Relaxed surfaces of Nb4S9 (R3m)

Miller indices refer to the conventional cell with roughly a = 6.7 Å, c = 23.6 Å. A slab's termination, or an adsorbate's site, needn't be the most stable one. Unless it was free, the lattice is the bulk crystal's, which may come from another functional.

A (0001) slab (8 Nb and 18 S atoms), relaxed in r2SCAN+rVV10 with the first 12 atoms held:
26
Lattice="6.7071 0 0 -3.3536 5.8085 0 0 0 27.2881" pbc="T T F"
S -1.67 2.908 10.542
S 1.67 2.908 10.542
S 0 5.801 10.542
S 0 0 12.329
S 1.699 0.981 14.96
S 5.008 0.981 14.96
S 3.354 3.847 14.96
S 0 3.872 15.095
Nb 0 1.82 16.517
Nb 3.354 1.936 16.544
Nb -1.778 4.899 16.517
Nb 1.778 4.899 16.517
S -1.656 2.916 7.387
S 1.656 2.916 7.387
S 0 5.785 7.387
S 0 0 7.538
Nb 1.778 1.027 8.951
Nb 4.929 1.027 8.951
Nb 3.354 3.755 8.951
Nb 0 3.872 8.975
S 0 0 10.384
S 0 3.872 17.972
S 1.683 0.972 18.107
S 5.024 0.972 18.107
S 3.354 3.865 18.107
S 0 3.872 19.914

A (0001) slab (16 Nb and 36 S atoms), relaxed in r2SCAN+rVV10 with the first 26 atoms held:
52
Lattice="6.7071 0 0 0 11.6171 0 0 0 29.9191" pbc="T T F"
Nb 0 1.82 11.578
Nb 3.354 1.936 11.605
Nb 1.778 4.899 11.578
Nb 4.929 4.899 11.578
Nb 3.354 7.628 11.578
Nb 0 7.745 11.605
Nb 1.576 10.707 11.578
Nb 5.131 10.707 11.578
S 0 3.872 13.014
S 3.354 9.681 13.014
S 1.683 0.972 13.173
S 5.024 0.972 13.173
S 3.354 3.865 13.173
S 1.67 6.78 13.173
S 5.037 6.78 13.173
S 0 9.674 13.173
S 0 3.872 14.96
S 3.354 9.681 14.96
S 0 1.911 17.591
S 1.699 4.853 17.591
S 5.008 4.853 17.591
S 3.354 7.719 17.591
S 1.655 10.662 17.591
S 5.053 10.662 17.591
S 3.354 1.936 17.726
S 0 7.745 17.726
S 0 1.41 8.933
S 1.823 0.89 10.001
S 4.885 0.89 10.001
S 3.354 3.865 10.001
S 1.653 6.796 10.017
S 5.054 6.796 10.017
S 0 9.666 10.018
S 0 3.982 10.199
S 3.354 9.644 10.156
Nb 1.572 2.975 19.146
Nb 5.135 2.975 19.146
Nb 3.354 11.496 19.142
Nb 0 0.005 19.164
Nb 0 5.748 19.184
Nb 3.354 5.812 19.161
Nb 1.735 8.727 19.182
Nb 4.972 8.727 19.182
S 3.354 1.936 20.591
S 0 1.931 20.733
S 1.692 4.847 20.736
S 5.015 4.847 20.736
S 0 7.745 20.705
S 3.354 7.717 20.742
S 1.665 10.656 20.73
S 5.042 10.656 20.73
S 3.354 1.933 22.533
